Relaxed structures: Pm-3m ScPt(110) on P42/mnm NiF2(110)

4 cells of ScPt(110) on 3 of NiF2(110), with [001] along [1-10]; the film is strained by −0.5% and −1.2% in the plane and +0.9% along its normal. The learned potential PET-MAD placed the film on the substrate, for up to three pairs of terminations. DFT then relaxed up to 6 Å on each side of the interface, with the rest of the substrate held and the rest of the film rigid, and the same atoms of each slab alone.

The interface (72 F, 36 Ni, 20 Pt and 20 Sc atoms), relaxed in r2SCAN+rVV10:
148
Lattice="0 6.5315 0 -9.1733 0 0 0 0 43.2" pbc="T T F"
F -6.116 0.001 6.57
F -3.058 0.001 6.57
F -0.001 0.001 6.57
Ni -7.645 -0.001 7.709
Ni -4.587 -0.001 7.709
Ni -1.529 -0.001 7.709
F -7.645 2.036 7.755
F -4.587 2.036 7.755
F -1.53 2.036 7.755
F -7.645 4.495 7.751
F -4.587 4.495 7.751
F -1.529 4.495 7.751
Ni -6.116 3.266 7.961
Ni -3.058 3.266 7.961
Ni 0 3.266 7.961
F -6.115 6.53 9.112
F -3.057 6.53 9.112
F 0.001 6.53 9.112
F -6.116 3.268 9.867
F -3.058 3.268 9.867
F 0 3.268 9.867
F -7.643 1.293 11.112
F -4.586 1.293 11.112
F -1.528 1.293 11.112
F -7.643 5.236 11.119
F -4.586 5.236 11.119
F -1.528 5.236 11.119
Ni -6.115 6.53 11.082
Ni -3.057 6.53 11.082
Ni 0.001 6.53 11.082
Ni -7.644 3.265 11.158
Ni -4.587 3.265 11.158
Ni -1.529 3.265 11.158
F -6.115 3.266 12.402
F -3.058 3.266 12.402
F 0 3.266 12.402
F -6.115 0 13.091
F -3.058 0 13.091
F 0 0 13.091
Ni -7.644 0 14.379
Ni -4.587 0 14.379
Ni -1.529 0 14.379
F -7.644 1.977 14.379
F -4.587 1.977 14.379
F -1.529 1.977 14.379
Ni -6.115 3.266 14.379
Ni -3.058 3.266 14.379
Ni 0 3.266 14.379
F -7.644 4.554 14.379
F -4.587 4.554 14.379
F -1.529 4.554 14.379
F -6.115 0 15.667
F -3.058 0 15.667
F 0 0 15.667
F -6.115 3.266 16.356
F -3.058 3.266 16.356
F 0 3.266 16.356
Ni -6.115 0 17.645
Ni -3.058 0 17.645
Ni 0 0 17.645
F -7.644 1.288 17.645
F -4.587 1.288 17.645
F -1.529 1.288 17.645
Ni -7.644 3.266 17.645
Ni -4.587 3.266 17.645
Ni -1.529 3.266 17.645
F -7.644 5.243 17.645
F -4.587 5.243 17.645
F -1.529 5.243 17.645
F -6.115 3.266 18.933
F -3.058 3.266 18.933
F 0 3.266 18.933
F -6.115 0 19.622
F -3.058 0 19.622
F 0 0 19.622
F -7.655 4.554 20.849
F -4.577 4.555 20.847
Ni -6.116 3.284 20.853
Ni -3.052 3.276 20.891
Ni -0.006 3.275 20.891
F -1.529 4.552 20.856
F -7.645 1.987 20.992
F -4.587 1.987 20.99
F -1.529 1.983 20.974
Ni -7.635 6.526 20.971
Ni -4.597 6.526 20.972
Ni -1.529 6.525 20.955
F -6.116 6.45 22.311
F -9.165 6.463 22.257
F -3.066 6.463 22.257
F -6.116 3.509 22.777
F -3.03 3.445 22.876
F -0.028 3.444 22.876
F -1.529 1.425 24.028
Ni -7.619 3.322 24.012
Ni -4.613 3.321 24.011
F -7.67 1.33 24.161
F -4.562 1.33 24.161
Ni -1.529 3.354 24.164
F -1.529 5.291 24.348
Ni -2.99 0.133 24.397
Ni -0.069 0.133 24.396
Ni -6.116 0.133 24.604
F -7.741 5.318 24.77
F -4.49 5.317 24.771
F -6.116 3.173 25.206
F -9.009 3.208 25.43
F -3.223 3.205 25.429
Sc -8.335 5.287 26.91
Sc -3.9 5.289 26.911
Sc -8.466 2.004 27.069
Sc -3.768 2.004 27.07
Pt -1.53 0.346 27.238
Pt -6.117 0.431 27.367
Pt -6.117 3.68 27.603
Pt -1.531 3.867 27.62
Pt -8.409 0.423 29.38
Pt -3.825 0.424 29.381
Sc -1.531 2.053 29.509
Pt -8.417 3.675 29.515
Pt -3.817 3.675 29.515
Sc -6.118 2.048 29.581
Sc -6.118 5.346 29.552
Sc -1.531 5.399 29.573
Pt -6.121 0.446 31.838
Pt -1.534 0.446 31.838
Sc -8.414 2.079 31.838
Sc -3.828 2.079 31.838
Pt -6.121 3.712 31.838
Pt -1.534 3.712 31.838
Sc -8.414 5.345 31.838
Sc -3.828 5.345 31.838
Sc -6.125 2.079 34.14
Sc -1.538 2.079 34.14
Sc -6.125 5.345 34.14
Sc -1.538 5.345 34.14
Pt -8.421 0.446 34.184
Pt -3.834 0.446 34.184
Pt -8.421 3.712 34.184
Pt -3.834 3.712 34.184
Pt -6.132 0.447 36.245
Pt -1.545 0.447 36.245
Pt -6.132 3.712 36.245
Pt -1.545 3.712 36.245
Sc -8.42 2.082 36.52
Sc -3.834 2.082 36.52
Sc -8.42 5.347 36.52
Sc -3.834 5.347 36.52

The strained slab of Pm-3m ScPt(110) alone (20 Pt and 20 Sc atoms), relaxed in r2SCAN+rVV10:
40
Lattice="0 6.5315 0 -9.1733 0 0 0 0 22.4" pbc="T T F"
Sc -8.404 2.111 6.528
Sc -3.813 2.111 6.528
Sc -8.4 5.377 6.529
Sc -3.817 5.377 6.529
Pt -6.11 0.48 6.788
Pt -1.523 0.476 6.788
Pt -6.11 3.741 6.786
Pt -1.524 3.745 6.786
Pt -8.403 0.478 8.86
Pt -3.815 0.478 8.86
Sc -6.109 2.111 8.913
Sc -1.522 2.111 8.912
Pt -8.402 3.744 8.853
Pt -3.816 3.744 8.853
Sc -6.109 5.377 8.912
Sc -1.522 5.376 8.913
Pt -6.109 0.478 11.203
Pt -1.523 0.478 11.203
Sc -8.403 2.111 11.203
Sc -3.816 2.111 11.203
Pt -6.109 3.744 11.203
Pt -1.523 3.744 11.203
Sc -8.403 5.377 11.203
Sc -3.816 5.377 11.203
Pt -8.409 0.478 13.549
Pt -3.823 0.478 13.549
Sc -6.113 2.111 13.505
Sc -1.527 2.111 13.505
Pt -8.409 3.744 13.549
Pt -3.823 3.744 13.549
Sc -6.113 5.376 13.505
Sc -1.527 5.376 13.505
Pt -6.12 0.479 15.609
Pt -1.534 0.479 15.609
Pt -6.12 3.744 15.609
Pt -1.534 3.744 15.609
Sc -8.409 2.113 15.884
Sc -3.822 2.113 15.884
Sc -8.409 5.379 15.884
Sc -3.822 5.379 15.884
